Relaxed surfaces of Cs2GeSe3 (C2/m)

Miller indices refer to the conventional cell with roughly a = 14.3 Å, b = 7.3 Å, c = 10.3 Å, beta = 124.2°. A slab's termination, or an adsorbate's site, needn't be the most stable one. Unless it was free, the lattice is the bulk crystal's, which may come from another functional.

A (11-1) slab (8 Cs, 4 Ge and 12 Se atoms), relaxed in r2SCAN:
24
Lattice="8.1212 0 0 0.5952 9.4629 0 0 0 27.0112" pbc="T T F"
Cs 2.114 6.112 8.399
Se 4.65 3.684 8.745
Se 5.898 7.385 8.916
Cs 7.132 1.208 9.236
Ge 5.844 5.189 9.988
Se 2.623 9.019 10.303
Se 7.925 4.471 10.711
Ge 4.714 8.235 10.878
Cs 2.75 2.685 11.85
Se 4.537 6.017 11.901
Se 5.388 0.168 12.207
Cs 0.571 7.322 12.92
Cs 6.506 3.367 14.091
Se 1.093 1.059 14.804
Se 2.539 4.673 15.11
Cs 4.326 8.005 15.161
Ge 2.363 2.454 16.133
Se 7.273 6.219 16.3
Se 4.454 1.67 16.708
Ge 1.233 5.5 17.023
Cs 7.471 0.019 17.775
Se 1.178 3.305 18.095
Se 2.426 7.006 18.266
Cs 4.963 4.577 18.613

A (010) slab (12 Cs, 6 Ge and 18 Se atoms), relaxed in r2SCAN:
36
Lattice="10.462 0 0 2.2889 11.8721 0 0 0 27.4441" pbc="T T F"
Se 0 0 8.233
Ge 0.921 1.407 9.966
Se 3.234 1.44 10.03
Cs 7.101 2.049 10.016
Se 10.393 3.499 10.035
Se 2.358 8.373 10.035
Cs 5.649 9.824 10.016
Se 9.517 10.432 10.03
Ge 11.83 10.465 9.966
Cs 3.182 4.965 10.108
Cs 9.569 6.907 10.108
Se 0 0 11.771
Se 6.375 5.936 11.929
Cs 3.069 1.023 13.722
Se 6.39 2.461 13.722
Cs 9.889 3.508 13.722
Ge 5.43 4.552 13.722
Se 3.133 4.683 13.722
Se 9.618 7.189 13.722
Ge 7.321 7.32 13.722
Cs 2.862 8.364 13.722
Se 6.36 9.411 13.722
Cs 9.682 10.849 13.722
Se 6.375 5.936 15.515
Se 0 0 15.673
Cs 3.182 4.965 17.336
Cs 9.569 6.907 17.336
Se 3.234 1.44 17.414
Cs 7.101 2.049 17.429
Se 10.393 3.499 17.409
Se 2.358 8.373 17.409
Cs 5.649 9.824 17.429
Se 9.517 10.432 17.414
Ge 0.921 1.407 17.478
Ge 11.83 10.465 17.478
Se 0 0 19.212

A (110) slab (8 Cs, 4 Ge and 12 Se atoms), relaxed in r2SCAN:
24
Lattice="8.1212 0 0 -2.8568 9.041 0 0 0 27.9914" pbc="T T F"
Cs 5.856 4.795 8.332
Se 5.62 1.305 8.745
Se -1.856 8.565 9.377
Ge 7.577 1.378 9.93
Se 0.561 3.408 10
Cs 1.676 7.143 9.959
Se 4.56 5.71 11.533
Ge -2.344 7.682 11.584
Cs 3.355 1.987 11.792
Se 7.197 0.505 12.207
Se -0.437 7.63 12.895
Cs -0.921 4.062 13.424
Cs 2.733 6.989 14.568
Se 2.249 3.421 15.096
Se 5.593 1.505 15.785
Cs 1.314 0.023 16.199
Ge 4.156 3.369 16.407
Se 5.373 5.341 16.458
Cs 0.136 3.908 18.033
Se 1.251 7.643 17.991
Ge 5.214 0.632 18.061
Se 3.668 2.486 18.614
Se 7.17 0.705 19.246
Cs 4.077 6.256 19.66

A (001) slab (8 Cs, 4 Ge and 12 Se atoms), relaxed in r2SCAN:
24
Lattice="7.4879 0 0 -3.744 7.2067 0 0 0 31.8119" pbc="T T F"
Se 0 5.109 8.127
Cs 3.744 4.735 8.419
Se 3.744 1.514 9.686
Ge 0 6.441 9.984
Cs 0 2.064 10.185
Se -1.792 5.798 11.547
Se 1.792 5.798 11.547
Ge 0 5.28 13.131
Cs 3.744 2.663 13.184
Se 0 3.027 13.629
Cs 3.744 6.82 14.666
Se 0 6.702 14.938
Se 3.744 3.889 16.874
Cs 0 3.771 17.146
Se 0 0.357 18.183
Cs 3.744 0.72 18.628
Ge 3.744 5.311 18.681
Se -1.952 4.792 20.265
Se 1.952 4.792 20.265
Cs 0 1.32 21.627
Ge 3.744 4.149 21.828
Se 3.744 1.87 22.126
Cs 0 5.856 23.393
Se 3.744 5.482 23.685
